Relaxed structures from a DFT study of the etch step *AlCl + *Cl → AlCl2(g) (the Al is an adatom, and takes Cl from the terrace) on Al(111) with 0.9 Cl per nm² on its terrace

They can include metastable forms and reference structures, such as a clean host or a free molecule. Learned potentials proposed many of the starting structures, and made any amorphous part.

A slab (Al65Cl2), relaxed in r2SCAN+rVV10 with the first 32 atoms held:
67
Lattice="11.281 0 0 -5.6405 9.7696 0 0 0 22.5" pbc="T T F"
Al 0 1.628 6
Al 2.82 1.628 6
Al 5.641 1.628 6
Al 8.461 1.628 6
Al -1.41 4.071 6
Al 1.41 4.071 6
Al 4.23 4.071 6
Al 7.051 4.071 6
Al -2.82 6.513 6
Al 0 6.513 6
Al 2.82 6.513 6
Al 5.641 6.513 6
Al -4.23 8.956 6
Al -1.41 8.956 6
Al 1.41 8.956 6
Al 4.23 8.956 6
Al 1.41 0.814 8.303
Al 4.23 0.814 8.303
Al 7.051 0.814 8.303
Al 9.871 0.814 8.303
Al 0 3.257 8.303
Al 2.82 3.257 8.303
Al 5.64 3.257 8.303
Al 8.461 3.257 8.303
Al -1.41 5.699 8.303
Al 1.41 5.699 8.303
Al 4.23 5.699 8.303
Al 7.051 5.699 8.303
Al -2.82 8.141 8.303
Al 0 8.141 8.303
Al 2.82 8.141 8.303
Al 5.641 8.141 8.303
Al 2.82 0.003 10.575
Al 5.637 0.001 10.572
Al -1.408 2.448 10.553
Al 1.418 2.445 10.581
Al 4.224 2.449 10.587
Al 7.043 2.443 10.566
Al -2.82 4.889 10.574
Al 0.006 4.888 10.585
Al 5.63 4.887 10.586
Al -4.226 7.326 10.565
Al -1.411 7.326 10.578
Al 1.402 7.321 10.572
Al 4.234 7.353 10.605
Al 2.845 9.751 10.587
Al 5.618 9.753 10.594
Al 2.823 4.879 10.665
Al -0.013 1.62 12.847
Al 8.459 1.639 12.838
Al 2.824 1.606 12.9
Al 5.644 1.618 12.882
Al 1.334 4.025 12.923
Al 4.298 4.03 12.941
Al -1.428 4.076 12.876
Al 7.067 4.072 12.876
Al -2.813 6.513 12.885
Al -0.025 6.52 12.907
Al 5.673 6.521 12.87
Al 2.809 6.593 12.868
Al -4.216 8.949 12.858
Al -1.412 8.952 12.884
Al 1.391 8.966 12.853
Al 4.24 8.972 13.247
Al 2.799 4.933 14.902
Cl 4.235 8.982 15.433
Cl 2.751 4.987 16.996

A slab (Al65Cl2), relaxed in r2SCAN+rVV10 with the first 32 atoms held:
67
Lattice="11.281 0 0 -5.6405 9.7696 0 0 0 22.5" pbc="T T F"
Al 0 1.628 6
Al 2.82 1.628 6
Al 5.641 1.628 6
Al 8.461 1.628 6
Al -1.41 4.071 6
Al 1.41 4.071 6
Al 4.23 4.071 6
Al 7.051 4.071 6
Al -2.82 6.513 6
Al 0 6.513 6
Al 2.82 6.513 6
Al 5.641 6.513 6
Al -4.23 8.956 6
Al -1.41 8.956 6
Al 1.41 8.956 6
Al 4.23 8.956 6
Al 1.41 0.814 8.303
Al 4.23 0.814 8.303
Al 7.051 0.814 8.303
Al 9.871 0.814 8.303
Al 0 3.257 8.303
Al 2.82 3.257 8.303
Al 5.64 3.257 8.303
Al 8.461 3.257 8.303
Al -1.41 5.699 8.303
Al 1.41 5.699 8.303
Al 4.23 5.699 8.303
Al 7.051 5.699 8.303
Al -2.82 8.141 8.303
Al 0 8.141 8.303
Al 2.82 8.141 8.303
Al 5.641 8.141 8.303
Al 8.45 0.004 10.545
Al 5.633 0.001 10.576
Al -1.401 2.441 10.572
Al 1.426 2.44 10.599
Al 4.23 2.443 10.588
Al 7.045 2.445 10.57
Al -2.813 4.885 10.558
Al 0.021 4.881 10.59
Al 5.637 4.898 10.588
Al -1.404 7.324 10.563
Al 1.414 7.322 10.584
Al 4.249 7.315 10.579
Al -5.617 9.759 10.571
Al -2.829 9.758 10.583
Al 2.829 4.882 10.68
Al 7.028 7.342 10.651
Al -2.762 6.48 12.823
Al 4.172 9.018 12.78
Al -0.002 1.603 12.887
Al 2.822 1.577 12.914
Al 5.642 1.617 12.881
Al 8.442 1.651 12.865
Al 1.358 4.019 12.945
Al 4.313 4.026 12.939
Al -1.405 4.053 12.881
Al 7.075 4.084 12.876
Al 0.006 6.516 12.904
Al 2.834 6.624 12.909
Al -1.418 8.936 12.886
Al 1.377 8.981 12.873
Al 5.666 6.512 13.028
Al -4.219 8.948 13.022
Al 2.832 4.946 14.91
Cl 6.287 7.78 15.043
Cl 2.861 4.98 17.012

A slab (Al65Cl2), relaxed in r2SCAN+rVV10 with the first 32 atoms held:
67
Lattice="11.281 0 0 -5.6405 9.7696 0 0 0 22.5" pbc="T T F"
Al 0 1.628 6
Al 2.82 1.628 6
Al 5.641 1.628 6
Al 8.461 1.628 6
Al -1.41 4.071 6
Al 1.41 4.071 6
Al 4.23 4.071 6
Al 7.051 4.071 6
Al -2.82 6.513 6
Al 0 6.513 6
Al 2.82 6.513 6
Al 5.641 6.513 6
Al -4.23 8.956 6
Al -1.41 8.956 6
Al 1.41 8.956 6
Al 4.23 8.956 6
Al 1.41 0.814 8.303
Al 4.23 0.814 8.303
Al 7.051 0.814 8.303
Al 9.871 0.814 8.303
Al 0 3.257 8.303
Al 2.82 3.257 8.303
Al 5.64 3.257 8.303
Al 8.461 3.257 8.303
Al -1.41 5.699 8.303
Al 1.41 5.699 8.303
Al 4.23 5.699 8.303
Al 7.051 5.699 8.303
Al -2.82 8.141 8.303
Al 0 8.141 8.303
Al 2.82 8.141 8.303
Al 5.641 8.141 8.303
Al 9.872 2.433 10.545
Al 2.821 0.007 10.562
Al 5.637 0.008 10.558
Al 1.412 2.447 10.582
Al 4.223 2.463 10.59
Al 7.047 2.453 10.572
Al -2.822 4.911 10.572
Al 0.001 4.908 10.582
Al 5.634 4.899 10.6
Al -4.216 7.327 10.583
Al -1.41 7.301 10.65
Al 1.401 7.319 10.587
Al 4.231 7.327 10.587
Al -5.638 9.764 10.576
Al 2.821 9.765 10.57
Al 2.819 4.892 10.678
Al -1.438 3.989 12.782
Al -1.409 9.022 12.821
Al -0.007 1.587 12.873
Al 2.814 1.632 12.902
Al 5.651 1.645 12.883
Al 8.448 1.602 12.865
Al 1.306 4.025 12.909
Al 7.072 4.084 12.887
Al 5.688 6.542 12.915
Al 2.821 6.611 12.931
Al -4.208 8.961 12.887
Al 1.388 8.972 12.876
Al 4.241 8.965 12.881
Al 4.297 4.055 12.951
Al -2.815 6.529 13.019
Al -0.006 6.539 13.032
Al 2.749 4.88 14.909
Cl -1.41 6.432 15.042
Cl 2.689 4.918 17.01

A slab (Al65Cl2), relaxed in r2SCAN+rVV10 with the first 32 atoms held:
67
Lattice="11.281 0 0 -5.6405 9.7696 0 0 0 25" pbc="T T F"
Al 0 1.628 6
Al 2.82 1.628 6
Al 5.641 1.628 6
Al 8.461 1.628 6
Al -1.41 4.071 6
Al 1.41 4.071 6
Al 4.23 4.071 6
Al 7.051 4.071 6
Al -2.82 6.513 6
Al 0 6.513 6
Al 2.82 6.513 6
Al 5.641 6.513 6
Al -4.23 8.956 6
Al -1.41 8.956 6
Al 1.41 8.956 6
Al 4.23 8.956 6
Al 1.41 0.814 8.303
Al 4.23 0.814 8.303
Al 7.051 0.814 8.303
Al 9.871 0.814 8.303
Al 0 3.257 8.303
Al 2.82 3.257 8.303
Al 5.64 3.257 8.303
Al 8.461 3.257 8.303
Al -1.41 5.699 8.303
Al 1.41 5.699 8.303
Al 4.23 5.699 8.303
Al 7.051 5.699 8.303
Al -2.82 8.141 8.303
Al 0 8.141 8.303
Al 2.82 8.141 8.303
Al 5.641 8.141 8.303
Al 2.82 0.003 10.575
Al 5.637 0.001 10.572
Al -1.408 2.447 10.553
Al 1.418 2.445 10.582
Al 4.224 2.449 10.588
Al 7.043 2.443 10.566
Al -2.82 4.889 10.574
Al 0.005 4.888 10.585
Al 5.631 4.887 10.586
Al -4.226 7.326 10.564
Al -1.411 7.326 10.578
Al 1.402 7.321 10.572
Al 4.234 7.353 10.605
Al 2.844 9.751 10.587
Al 5.618 9.752 10.594
Al 2.823 4.879 10.665
Al -0.013 1.619 12.847
Al 8.459 1.638 12.837
Al 2.824 1.606 12.9
Al 5.644 1.617 12.882
Al 1.333 4.026 12.922
Al 4.3 4.03 12.941
Al -1.428 4.075 12.876
Al 7.068 4.071 12.876
Al -2.813 6.513 12.885
Al -0.025 6.52 12.907
Al 5.674 6.521 12.869
Al 2.809 6.592 12.869
Al -4.216 8.95 12.858
Al -1.412 8.952 12.884
Al 1.392 8.965 12.852
Al 4.24 8.972 13.246
Al 2.8 4.929 14.902
Cl 4.232 8.984 15.432
Cl 2.753 4.983 16.996

A molecule (AlCl2, net moment 1 μB), relaxed in r2SCAN+rVV10:
3
AlCl2
Al 0.023 -0.274 -0.661
Cl 0.008 -1.529 1.021
Cl -0.031 1.802 -0.361

A slab (Al65Cl2), relaxed in r2SCAN+rVV10 with the first 32 atoms held:
67
Lattice="11.281 0 0 -5.6405 9.7696 0 0 0 25" pbc="T T F"
Al 0 1.628 6
Al 2.82 1.628 6
Al 5.641 1.628 6
Al 8.461 1.628 6
Al -1.41 4.071 6
Al 1.41 4.071 6
Al 4.23 4.071 6
Al 7.051 4.071 6
Al -2.82 6.513 6
Al 0 6.513 6
Al 2.82 6.513 6
Al 5.641 6.513 6
Al -4.23 8.956 6
Al -1.41 8.956 6
Al 1.41 8.956 6
Al 4.23 8.956 6
Al 1.41 0.814 8.303
Al 4.23 0.814 8.303
Al 7.051 0.814 8.303
Al 9.871 0.814 8.303
Al 0 3.257 8.303
Al 2.82 3.257 8.303
Al 5.64 3.257 8.303
Al 8.461 3.257 8.303
Al -1.41 5.699 8.303
Al 1.41 5.699 8.303
Al 4.23 5.699 8.303
Al 7.051 5.699 8.303
Al -2.82 8.141 8.303
Al 0 8.141 8.303
Al 2.82 8.141 8.303
Al 5.641 8.141 8.303
Al -1.411 2.443 10.572
Al 1.413 2.443 10.575
Al 4.227 2.433 10.579
Al 7.044 2.461 10.582
Al -0.002 4.89 10.582
Al 2.831 4.887 10.598
Al 8.442 4.881 10.582
Al -4.224 7.335 10.579
Al -1.397 7.327 10.577
Al 1.422 7.321 10.59
Al 4.234 7.317 10.598
Al -2.817 9.768 10.579
Al 0.007 9.759 10.577
Al 2.814 9.769 10.583
Al 5.641 9.767 10.575
Al 5.649 4.88 10.655
Al -0.004 1.631 12.883
Al 2.804 1.601 12.891
Al 5.64 1.594 12.869
Al 8.457 1.63 12.874
Al 4.174 3.988 12.911
Al -1.413 4.072 12.874
Al 1.394 4.063 12.897
Al -2.79 6.528 12.869
Al 0.01 6.508 12.899
Al 2.816 6.517 12.916
Al 5.685 6.603 12.912
Al -1.399 8.948 12.89
Al 1.418 8.949 12.899
Al -4.215 8.982 12.89
Al 4.228 8.974 12.898
Al 7.065 4.062 13.073
Al 5.059 5.22 15.047
Cl 6.93 4.138 15.636
Cl 4.008 5.829 16.769

A slab (Al65Cl2), relaxed in r2SCAN+rVV10 with the first 32 atoms held:
67
Lattice="11.281 0 0 -5.6405 9.7696 0 0 0 25" pbc="T T F"
Al 0 1.628 6
Al 2.82 1.628 6
Al 5.641 1.628 6
Al 8.461 1.628 6
Al -1.41 4.071 6
Al 1.41 4.071 6
Al 4.23 4.071 6
Al 7.051 4.071 6
Al -2.82 6.513 6
Al 0 6.513 6
Al 2.82 6.513 6
Al 5.641 6.513 6
Al -4.23 8.956 6
Al -1.41 8.956 6
Al 1.41 8.956 6
Al 4.23 8.956 6
Al 1.41 0.814 8.303
Al 4.23 0.814 8.303
Al 7.051 0.814 8.303
Al 9.871 0.814 8.303
Al 0 3.257 8.303
Al 2.82 3.257 8.303
Al 5.64 3.257 8.303
Al 8.461 3.257 8.303
Al -1.41 5.699 8.303
Al 1.41 5.699 8.303
Al 4.23 5.699 8.303
Al 7.051 5.699 8.303
Al -2.82 8.141 8.303
Al 0 8.141 8.303
Al 2.82 8.141 8.303
Al 5.641 8.141 8.303
Al 5.638 0.005 10.574
Al -1.405 2.44 10.573
Al 1.406 2.431 10.583
Al 4.224 2.447 10.58
Al 7.047 2.444 10.574
Al 0.011 4.898 10.604
Al 2.816 4.887 10.639
Al 5.633 4.887 10.58
Al 8.454 4.884 10.573
Al -4.224 7.331 10.58
Al -1.391 7.316 10.584
Al 1.404 7.31 10.604
Al 4.238 7.335 10.583
Al -5.637 9.767 10.582
Al -2.821 9.762 10.58
Al 2.824 9.765 10.574
Al -0.012 1.599 12.891
Al 2.83 1.597 12.897
Al 5.634 1.639 12.889
Al 8.454 1.631 12.879
Al 1.384 3.979 12.908
Al -1.429 4.058 12.869
Al 4.232 4.071 12.921
Al 7.04 4.073 12.889
Al -2.817 6.504 12.876
Al 5.672 6.521 12.896
Al 2.882 6.579 12.911
Al -4.218 8.948 12.896
Al -1.401 8.959 12.877
Al 1.409 8.978 12.871
Al 4.247 8.978 12.891
Al -0.021 6.523 13.064
Al 1.991 5.36 15.051
Cl 0.117 6.442 15.627
Cl 3.024 4.751 16.785
